Relaxed structures: P6222 TaGe2(10-11) on I4/mmm NbPd3(112)

2 cells of TaGe2(10-11) on 3 of NbPd3(112), with [1-210] along [11-1]; the film is strained by +3.6% and −1.9% in the plane and −0.4% along its normal. The learned potential PET-MAD placed the film on the substrate, for up to three pairs of terminations. DFT then relaxed up to 6 Å on each side of the interface, with the rest of the substrate held and the rest of the film rigid, and the same atoms of each slab alone.

The interface (48 Ge, 18 Nb, 54 Pd and 24 Ta atoms), relaxed in r2SCAN+rVV10:
144
Lattice="4.8551 0 0 0 16.5307 0 0 0 40.32" pbc="T T F"
Pd 1.896 0.001 6.816
Pd 1.896 5.511 6.816
Pd 1.896 11.021 6.816
Pd 4.288 1.378 6.879
Pd 4.288 4.139 6.884
Pd 4.288 6.888 6.879
Pd 4.288 9.649 6.884
Pd 4.288 12.398 6.879
Pd 4.288 15.159 6.884
Nb 1.923 2.757 7.047
Nb 1.923 8.267 7.047
Nb 1.923 13.778 7.047
Nb 3.44 -0.001 9.046
Nb 3.44 5.51 9.046
Nb 3.44 11.02 9.046
Pd 1.03 1.377 9.149
Pd 3.478 2.754 9.133
Pd 1.031 4.133 9.149
Pd 1.03 6.887 9.149
Pd 3.478 8.265 9.133
Pd 1.031 9.643 9.149
Pd 1.03 12.397 9.149
Pd 3.478 13.775 9.133
Pd 1.031 15.153 9.149
Pd 0.165 0 11.397
Pd 2.592 1.378 11.397
Nb 0.165 2.755 11.397
Pd 2.592 4.133 11.397
Pd 0.165 5.51 11.397
Pd 2.592 6.888 11.397
Nb 0.165 8.265 11.397
Pd 2.592 9.643 11.397
Pd 0.165 11.021 11.397
Pd 2.592 12.398 11.397
Nb 0.165 13.776 11.397
Pd 2.592 15.153 11.397
Pd 4.13 1.368 13.631
Pd 1.708 2.763 13.615
Pd 4.146 4.131 13.626
Pd 4.154 6.895 13.642
Nb 1.72 11.02 13.649
Nb 1.716 16.523 13.618
Nb 1.726 5.518 13.671
Pd 1.722 8.28 13.665
Pd 4.152 9.652 13.673
Pd 4.146 12.404 13.692
Pd 1.725 13.768 13.653
Pd 4.141 15.144 13.675
Pd 0.843 1.393 15.822
Nb 3.293 2.767 15.863
Pd 0.847 4.138 15.873
Pd 3.28 5.491 15.854
Pd 0.856 6.879 15.903
Nb 3.33 8.236 15.942
Pd 0.894 12.412 15.95
Pd 0.874 15.141 15.91
Pd 3.237 16.509 15.93
Pd 0.875 9.637 15.954
Pd 3.261 11.045 15.957
Nb 3.289 13.79 16.038
Nb 0.056 0.05 18.022
Pd 2.327 1.421 18.07
Pd 2.393 4.138 18.065
Pd 2.439 6.769 18.058
Nb 4.832 11.074 18.087
Pd 4.802 2.83 18.16
Pd 2.552 9.623 18.18
Pd 0.042 13.838 18.166
Pd 4.82 8.111 18.305
Pd 2.44 12.379 18.47
Pd 2.467 15.192 18.473
Nb 4.788 5.455 18.778
Ge 3.704 1.457 19.992
Ge 1.084 9.709 20.04
Ge 4.474 12.78 20.323
Ge 2.229 4.638 20.399
Ta 2.362 7.332 20.51
Ta 4.716 15.429 20.52
Ta 1.177 2.143 21.03
Ta 3.511 10.389 20.999
Ge 2.281 16.275 21.316
Ge 4.745 8.036 21.451
Ta 2.229 13.632 21.612
Ta 4.687 5.416 21.657
Ge 3.561 3.011 22.072
Ge 1.069 11.301 22.127
Ge 4.732 0.633 22.797
Ge 2.264 8.928 22.84
Ge 2.262 6.169 22.877
Ge 4.662 14.405 22.873
Ge 1.102 3.844 23.429
Ge 3.488 12.11 23.431
Ge 2.3 15.274 23.909
Ta 2.287 1.484 23.967
Ge 4.738 7.002 23.985
Ta 4.715 9.746 23.987
Ta 3.536 4.632 24.642
Ta 1.093 12.893 24.639
Ge 4.723 2.26 25.18
Ta 2.278 7.8 25.239
Ge 2.301 10.541 25.202
Ta 4.707 16.053 25.22
Ge 1.08 5.409 25.771
Ge 3.508 13.674 25.771
Ge 2.254 0.336 26.42
Ge 2.254 3.06 26.38
Ge 4.681 8.601 26.42
Ge 4.682 11.326 26.38
Ge 3.511 6.25 27.029
Ge 1.083 14.515 27.029
Ge 4.729 1.108 27.599
Ta 4.701 3.856 27.595
Ge 2.302 9.374 27.599
Ta 2.273 12.121 27.595
Ta 1.075 7.021 28.198
Ta 3.502 15.287 28.198
Ta 2.267 1.924 28.781
Ge 2.291 4.663 28.791
Ta 4.695 10.189 28.781
Ge 4.719 12.928 28.791
Ge 3.519 7.851 29.401
Ge 1.091 16.116 29.401
Ge 4.659 2.729 30.015
Ge 4.668 5.499 29.978
Ge 2.231 10.995 30.015
Ge 2.241 13.765 29.978
Ge 3.469 0.381 30.722
Ge 1.042 8.646 30.722
Ta 2.258 6.247 31.069
Ta 4.686 14.512 31.069
Ge 2.272 3.526 31.228
Ge 4.699 11.791 31.228
Ta 1.085 1.151 31.78
Ta 3.513 9.416 31.78
Ta 4.701 4.351 32.325
Ta 2.274 12.616 32.325
Ge 4.732 7.03 32.54
Ge 2.304 15.295 32.54
Ge 3.48 2 33.005
Ge 1.052 10.266 33.005
Ge 2.29 4.884 33.533
Ge 2.369 7.634 33.536
Ge 4.717 13.15 33.533
Ge 4.796 15.9 33.536

The strained slab of P6222 TaGe2(10-11) alone (48 Ge and 24 Ta atoms), relaxed in r2SCAN+rVV10:
72
Lattice="4.8551 0 0 0 16.5307 0 0 0 26.88" pbc="T T F"
Ge 3.711 1.338 6.496
Ge 1.284 9.603 6.496
Ge 2.094 4.58 7.075
Ge 4.522 12.845 7.075
Ta 2.332 7.191 7.335
Ta 4.76 15.456 7.335
Ta 1.162 2.118 7.855
Ta 3.589 10.383 7.855
Ge 4.779 8.032 8.008
Ge 2.352 16.297 8.008
Ta 4.694 5.391 8.433
Ta 2.266 13.656 8.433
Ge 3.581 2.958 8.639
Ge 1.153 11.223 8.639
Ge 4.675 0.6 9.54
Ge 2.247 8.865 9.54
Ge 2.274 6.122 9.643
Ge 4.701 14.387 9.643
Ge 1.099 3.804 10.147
Ge 3.526 12.069 10.147
Ta 2.29 1.458 10.668
Ge 4.747 6.984 10.675
Ta 4.717 9.723 10.668
Ge 2.319 15.249 10.675
Ta 3.551 4.6 11.383
Ta 1.124 12.865 11.383
Ge 4.734 2.239 11.91
Ge 2.306 10.505 11.91
Ta 2.301 7.771 11.977
Ta 4.728 16.036 11.977
Ge 1.097 5.38 12.506
Ge 3.525 13.646 12.506
Ge 2.271 3.032 13.114
Ge 4.699 11.297 13.114
Ge 2.271 0.307 13.154
Ge 4.698 8.572 13.154
Ge 3.528 6.221 13.764
Ge 1.1 14.487 13.764
Ge 4.746 1.08 14.334
Ta 4.718 3.828 14.329
Ge 2.319 9.345 14.334
Ta 2.29 12.093 14.329
Ta 1.092 6.993 14.932
Ta 3.519 15.258 14.932
Ta 2.284 1.896 15.516
Ge 2.308 4.634 15.525
Ta 4.712 10.161 15.516
Ge 4.736 12.9 15.525
Ge 3.536 7.822 16.136
Ge 1.108 16.087 16.136
Ge 4.676 2.701 16.75
Ge 4.685 5.471 16.713
Ge 2.248 10.966 16.75
Ge 2.258 13.736 16.713
Ge 3.486 0.353 17.456
Ge 1.059 8.618 17.456
Ta 2.275 6.219 17.803
Ta 4.703 14.484 17.803
Ge 2.289 3.497 17.963
Ge 4.717 11.763 17.963
Ta 1.102 1.123 18.514
Ta 3.53 9.388 18.514
Ta 4.718 4.322 19.059
Ta 2.291 12.588 19.059
Ge 4.749 7.002 19.274
Ge 2.321 15.267 19.274
Ge 3.497 1.972 19.74
Ge 1.069 10.237 19.74
Ge 2.307 4.856 20.267
Ge 2.386 7.606 20.271
Ge 4.734 13.121 20.267
Ge 4.814 15.871 20.271

The interface (48 Ge, 18 Nb, 54 Pd and 24 Ta atoms), relaxed in r2SCAN+rVV10:
144
Lattice="4.8551 0 0 0 16.5307 0 0 0 40.32" pbc="T T F"
Pd 1.896 0.001 6.617
Pd 1.896 5.511 6.617
Pd 1.896 11.021 6.617
Pd 4.288 1.378 6.68
Pd 4.288 4.139 6.684
Pd 4.288 6.888 6.68
Pd 4.288 9.649 6.684
Pd 4.288 12.398 6.68
Pd 4.288 15.159 6.684
Nb 1.923 2.757 6.848
Nb 1.923 8.267 6.848
Nb 1.923 13.778 6.848
Nb 3.44 -0.001 8.847
Nb 3.44 5.51 8.847
Nb 3.44 11.02 8.847
Pd 1.03 1.377 8.949
Pd 3.478 2.754 8.934
Pd 1.03 6.887 8.949
Pd 3.478 8.265 8.934
Pd 1.03 12.397 8.949
Pd 3.478 13.775 8.934
Pd 1.031 4.133 8.95
Pd 1.031 9.643 8.95
Pd 1.031 15.153 8.95
Pd 0.165 0 11.198
Pd 2.592 1.378 11.198
Nb 0.165 2.755 11.198
Pd 2.592 4.133 11.198
Pd 0.165 5.51 11.198
Pd 2.592 6.888 11.198
Nb 0.165 8.265 11.198
Pd 2.592 9.643 11.198
Pd 0.165 11.021 11.198
Pd 2.592 12.398 11.198
Nb 0.165 13.776 11.198
Pd 2.592 15.153 11.198
Pd 4.136 1.385 13.447
Nb 1.724 5.488 13.43
Pd 4.14 6.879 13.445
Pd 1.711 8.273 13.431
Nb 1.723 11.043 13.449
Pd 4.134 15.145 13.443
Nb 1.679 16.526 13.413
Pd 1.72 2.756 13.462
Pd 4.146 4.13 13.471
Pd 4.142 9.649 13.454
Pd 4.159 12.401 13.48
Pd 1.726 13.769 13.481
Pd 3.16 0.011 15.623
Pd 0.906 6.842 15.642
Pd 0.805 1.403 15.716
Pd 0.836 4.122 15.749
Pd 3.291 5.504 15.75
Nb 3.316 8.244 15.662
Pd 0.891 9.671 15.679
Pd 3.28 11.043 15.729
Pd 0.784 15.146 15.708
Nb 3.279 2.774 15.758
Pd 0.859 12.425 15.806
Nb 3.292 13.748 15.787
Nb 4.654 0.068 17.773
Pd 0.099 8.167 17.783
Pd 2.465 9.654 17.939
Pd 2.334 15.153 17.896
Pd 2.361 1.423 18.01
Pd 2.326 4.181 17.988
Nb 0.018 5.514 18.043
Pd 2.514 6.875 17.997
Nb 4.852 10.989 17.991
Pd 4.761 2.804 18.118
Pd 2.444 12.36 18.092
Pd 4.729 13.817 18.308
Ge 4.055 9.026 19.752
Ge 1.294 16.395 19.752
Ge 3.455 3.99 20.059
Ge 0.874 12.377 20.113
Ge 3.665 15.38 20.126
Ge 1.25 7.142 20.167
Ta 4.377 1.548 20.694
Ta 1.771 9.892 20.67
Ta 0.791 4.772 21.283
Ta 3.214 13.061 21.353
Ge 1.978 2.419 21.655
Ge 4.327 10.766 21.809
Ta 4.37 8.041 22.093
Ta 2.045 16.287 22.114
Ge 3.162 5.676 22.181
Ge 0.763 13.962 22.257
Ge 4.352 3.249 23.023
Ge 4.44 0.492 23.092
Ge 1.929 8.764 23.051
Ge 1.883 11.545 23.055
Ge 0.8 6.4 23.668
Ge 3.262 14.672 23.713
Ta 1.976 4.079 24.22
Ge 2.019 1.38 24.254
Ge 4.412 9.624 24.27
Ta 4.385 12.346 24.256
Ta 3.224 7.245 24.881
Ta 0.822 15.52 24.93
Ta 4.414 2.152 25.472
Ge 4.437 4.901 25.47
Ta 1.987 10.418 25.472
Ge 2.01 13.166 25.47
Ge 0.791 8.029 26.042
Ge 3.219 16.294 26.042
Ge 1.964 2.956 26.691
Ge 1.965 5.681 26.651
Ge 4.392 11.221 26.691
Ge 4.392 13.946 26.651
Ge 0.794 0.605 27.3
Ge 3.221 8.87 27.3
Ge 4.44 3.729 27.87
Ta 4.411 6.476 27.866
Ge 2.012 11.994 27.87
Ta 1.984 14.742 27.866
Ta 3.218 1.383 28.449
Ta 0.791 9.648 28.449
Ge 2.01 7.292 29.048
Ge 4.437 15.557 29.048
Ta 1.99 4.517 29.078
Ta 4.417 12.782 29.078
Ge 0.79 2.173 29.657
Ge 3.218 10.439 29.657
Ge 4.393 8.093 30.218
Ge 1.965 16.358 30.218
Ge 4.372 5.347 30.265
Ge 1.944 13.613 30.265
Ge 3.2 2.95 31.061
Ge 0.772 11.215 31.061
Ta 4.378 0.567 31.38
Ge 2.018 6.102 31.42
Ta 1.951 8.832 31.38
Ge 4.445 14.367 31.42
Ta 0.799 3.828 32.025
Ta 3.226 12.093 32.025
Ta 4.439 6.985 32.576
Ta 2.012 15.25 32.576
Ge 1.759 1.404 32.708
Ge 4.186 9.669 32.708
Ge 3.215 4.543 33.24
Ge 0.787 12.809 33.24
Ge 2.005 7.175 33.735
Ge 4.433 15.44 33.735

The strained slab of P6222 TaGe2(10-11) alone (48 Ge and 24 Ta atoms), relaxed in r2SCAN+rVV10:
72
Lattice="4.8551 0 0 0 16.5307 0 0 0 28" pbc="T T F"
Ge 2.117 1.446 6.858
Ge 4.545 9.712 6.858
Ge 3.284 4.059 7.358
Ge 0.856 12.325 7.358
Ge 1.727 7.213 7.899
Ge 4.154 15.479 7.899
Ta 4.533 1.568 8.07
Ta 2.105 9.834 8.07
Ta 0.836 4.788 8.663
Ta 3.264 13.053 8.663
Ge 2.066 2.51 9.182
Ge 4.494 10.775 9.182
Ta 4.346 8.037 9.311
Ta 1.919 16.302 9.311
Ge 3.237 5.646 9.578
Ge 0.81 13.911 9.578
Ge 4.365 0.504 10.436
Ge 4.382 3.267 10.378
Ge 1.938 8.769 10.436
Ge 1.955 11.532 10.378
Ge 0.797 6.441 10.999
Ge 3.225 14.707 10.999
Ge 1.998 1.346 11.606
Ta 2.012 4.115 11.569
Ge 4.426 9.611 11.606
Ta 4.44 12.38 11.569
Ta 3.236 7.241 12.205
Ta 0.808 15.507 12.205
Ta 4.423 2.147 12.803
Ge 4.447 4.896 12.801
Ta 1.996 10.413 12.803
Ge 2.019 13.161 12.801
Ge 0.8 8.024 13.373
Ge 3.228 16.289 13.373
Ge 1.974 2.951 14.021
Ge 1.974 5.676 13.981
Ge 4.401 11.216 14.021
Ge 4.402 13.941 13.981
Ge 0.803 0.6 14.631
Ge 3.231 8.865 14.631
Ge 4.449 3.724 15.201
Ta 4.42 6.471 15.197
Ge 2.022 11.989 15.201
Ta 1.993 14.736 15.197
Ta 3.227 1.378 15.78
Ta 0.8 9.643 15.78
Ta 1.999 4.512 16.409
Ge 2.019 7.287 16.379
Ta 4.426 12.777 16.409
Ge 4.447 15.552 16.379
Ge 0.8 2.168 16.987
Ge 3.227 10.434 16.987
Ge 4.402 8.088 17.548
Ge 1.974 16.353 17.548
Ge 4.381 5.342 17.596
Ge 1.953 13.608 17.596
Ge 3.209 2.945 18.392
Ge 0.781 11.21 18.392
Ta 4.388 0.561 18.71
Ta 1.96 8.827 18.71
Ge 2.027 6.097 18.75
Ge 4.454 14.362 18.75
Ta 0.808 3.823 19.355
Ta 3.235 12.088 19.355
Ta 4.449 6.98 19.906
Ta 2.021 15.245 19.906
Ge 1.768 1.399 20.039
Ge 4.195 9.664 20.039
Ge 3.224 4.538 20.57
Ge 0.797 12.804 20.57
Ge 2.014 7.17 21.065
Ge 4.442 15.435 21.065

The interface (48 Ge, 18 Nb, 54 Pd and 24 Ta atoms), relaxed in r2SCAN+rVV10:
144
Lattice="4.8551 0 0 0 16.5307 0 0 0 40.32" pbc="T T F"
Pd 1.896 0.001 6.771
Pd 4.288 1.378 6.835
Pd 4.288 4.139 6.839
Pd 1.896 5.511 6.771
Pd 4.288 6.888 6.835
Pd 4.288 9.649 6.839
Pd 1.896 11.021 6.771
Pd 4.288 12.398 6.835
Pd 4.288 15.159 6.839
Nb 1.923 2.757 7.002
Nb 1.923 8.267 7.002
Nb 1.923 13.778 7.002
Nb 3.44 -0.001 9.002
Nb 3.44 5.51 9.002
Nb 3.44 11.02 9.002
Pd 1.03 1.377 9.104
Pd 3.478 2.754 9.088
Pd 1.031 4.133 9.105
Pd 1.03 6.887 9.104
Pd 3.478 8.265 9.088
Pd 1.031 9.643 9.105
Pd 1.03 12.397 9.104
Pd 3.478 13.775 9.088
Pd 1.031 15.153 9.105
Pd 0.165 0 11.353
Pd 2.592 1.378 11.353
Nb 0.165 2.755 11.353
Pd 2.592 4.133 11.353
Pd 0.165 5.51 11.353
Pd 2.592 6.888 11.353
Nb 0.165 8.265 11.353
Pd 2.592 9.643 11.353
Pd 0.165 11.021 11.353
Pd 2.592 12.398 11.353
Nb 0.165 13.776 11.353
Pd 2.592 15.153 11.353
Nb 1.724 0.005 13.631
Pd 4.139 1.38 13.604
Pd 1.701 2.754 13.607
Pd 4.129 4.136 13.62
Nb 1.72 5.505 13.597
Pd 4.159 6.88 13.628
Pd 1.733 8.26 13.609
Pd 4.154 9.624 13.613
Nb 1.72 11.022 13.587
Pd 4.159 12.395 13.594
Pd 1.723 13.779 13.609
Pd 4.155 15.158 13.606
Pd 3.265 11.005 15.81
Nb 3.331 13.784 15.841
Pd 3.273 0.013 15.856
Pd 0.828 1.366 15.865
Nb 3.271 2.743 15.863
Pd 0.83 4.138 15.858
Pd 3.26 5.548 15.926
Pd 0.903 6.893 15.897
Nb 3.303 8.241 15.892
Pd 0.869 9.642 15.872
Pd 0.86 12.398 15.868
Pd 0.854 15.151 15.888
Pd 2.538 12.401 18.03
Pd 2.494 15.165 18.036
Pd 2.32 1.351 18.073
Pd 4.751 2.728 18.131
Pd 2.288 4.179 18.109
Nb 0.017 5.557 18.073
Pd 0.025 8.27 18.109
Pd 2.505 9.657 18.089
Nb 4.816 11.063 18.066
Pd 4.844 13.838 18.247
Nb 0.072 16.424 18.42
Pd 2.469 6.861 18.635
Ge 3.685 4.181 20.011
Ge 0.989 9.694 20.046
Ge 1.146 12.528 20.01
Ge 3.581 1.514 20.088
Ge 4.641 7.194 20.346
Ge 2.209 15.547 20.413
Ge 1.154 2.272 20.81
Ge 3.429 10.534 20.827
Ta 1.136 4.957 21.01
Ta 3.524 13.188 20.999
Ta 2.301 8.087 21.615
Ta 4.766 16.393 21.706
Ge 3.535 5.772 22.242
Ge 1.06 14.037 22.196
Ta 3.5 3.013 22.33
Ta 1.014 11.286 22.361
Ge 2.295 0.63 22.73
Ge 4.683 8.931 22.725
Ge 1.052 3.815 23.401
Ge 1.044 6.562 23.387
Ge 3.44 12.077 23.412
Ge 3.467 14.812 23.398
Ge 2.315 9.72 24.04
Ge 4.764 1.464 24.056
Ge 3.527 4.633 24.636
Ta 3.494 7.367 24.601
Ge 1.089 12.897 24.634
Ta 1.068 15.626 24.622
Ta 2.305 2.283 25.223
Ta 4.732 10.548 25.223
Ta 1.079 5.442 25.825
Ge 1.102 8.191 25.824
Ta 3.506 13.708 25.825
Ge 3.529 16.456 25.824
Ge 4.738 3.053 26.396
Ge 2.311 11.319 26.396
Ge 1.057 0.705 27.004
Ge 3.484 6.246 27.044
Ge 3.485 8.97 27.004
Ge 1.056 14.511 27.044
Ge 2.313 3.894 27.654
Ge 4.741 12.16 27.654
Ta 3.503 1.501 28.219
Ge 1.104 7.019 28.224
Ta 1.076 9.766 28.219
Ge 3.532 15.284 28.224
Ta 4.744 4.677 28.795
Ta 2.316 12.942 28.795
Ta 3.512 7.819 29.437
Ta 1.084 16.084 29.437
Ge 1.106 2.302 29.457
Ge 3.533 10.567 29.457
Ge 2.314 5.472 29.997
Ge 4.742 13.738 29.997
Ge 3.498 3.146 30.522
Ge 1.071 11.411 30.522
Ge 3.497 0.384 30.608
Ge 1.069 8.65 30.608
Ge 4.756 6.315 31.437
Ge 2.329 14.58 31.437
Ta 1.054 3.904 31.737
Ta 3.481 12.169 31.737
Ge 1.093 1.257 32.115
Ge 3.521 9.522 32.115
Ta 2.349 7.126 32.353
Ta 4.776 15.391 32.353
Ta 3.526 2.055 32.806
Ta 1.099 10.32 32.806
Ge 3.342 4.684 32.995
Ge 0.914 12.949 32.995
Ge 4.849 7.934 33.566
Ge 2.421 16.199 33.566

The strained slab of P6222 TaGe2(10-11) alone (48 Ge and 24 Ta atoms), relaxed in r2SCAN+rVV10:
72
Lattice="4.8551 0 0 0 16.5307 0 0 0 26.88" pbc="T T F"
Ge 3.573 1.62 6.553
Ge 3.543 4.249 6.554
Ge 1.144 9.886 6.553
Ge 1.115 12.514 6.554
Ge 4.772 7.28 7.082
Ge 2.345 15.545 7.081
Ge 1.009 2.222 7.596
Ge 3.436 10.488 7.596
Ta 1.089 4.865 7.804
Ta 3.516 13.131 7.804
Ta 2.314 8.082 8.345
Ta 4.742 16.347 8.346
Ge 3.497 5.709 8.818
Ge 1.07 13.974 8.818
Ta 3.436 2.977 9.075
Ta 1.009 11.242 9.075
Ge 2.272 0.583 9.35
Ge 4.699 8.849 9.35
Ge 1.019 6.51 10.095
Ge 3.447 14.775 10.095
Ge 1.008 3.756 10.151
Ge 3.436 12.021 10.151
Ge 4.732 1.396 10.729
Ge 2.305 9.661 10.729
Ge 3.503 4.601 11.314
Ta 3.491 7.33 11.325
Ge 1.076 12.867 11.314
Ta 1.064 15.595 11.325
Ta 2.289 2.232 11.936
Ta 4.717 10.497 11.936
Ta 1.063 5.392 12.539
Ge 1.086 8.14 12.537
Ta 3.491 13.657 12.539
Ge 3.514 16.405 12.537
Ge 4.723 3.003 13.11
Ge 2.295 11.268 13.11
Ge 1.042 0.654 13.718
Ge 3.469 8.92 13.718
Ge 3.468 6.195 13.758
Ge 1.041 14.46 13.758
Ge 2.298 3.844 14.367
Ge 4.725 12.109 14.367
Ta 3.488 1.45 14.933
Ge 1.089 6.968 14.937
Ta 1.06 9.716 14.933
Ge 3.516 15.233 14.937
Ta 4.728 4.626 15.509
Ta 2.301 12.891 15.509
Ge 1.09 2.251 16.17
Ta 3.496 7.768 16.151
Ge 3.518 10.516 16.17
Ta 1.069 16.034 16.151
Ge 2.299 5.422 16.711
Ge 4.726 13.687 16.711
Ge 3.483 3.095 17.236
Ge 1.055 11.36 17.236
Ge 3.482 0.334 17.322
Ge 1.054 8.599 17.322
Ge 4.74 6.264 18.151
Ge 2.313 14.53 18.151
Ta 1.038 3.853 18.451
Ta 3.466 12.118 18.451
Ge 1.078 1.206 18.829
Ge 3.505 9.471 18.829
Ta 2.333 7.075 19.067
Ta 4.761 15.341 19.067
Ta 3.511 2.004 19.52
Ta 1.083 10.27 19.52
Ge 3.326 4.633 19.709
Ge 0.899 12.898 19.709
Ge 4.833 7.883 20.28
Ge 2.406 16.148 20.28
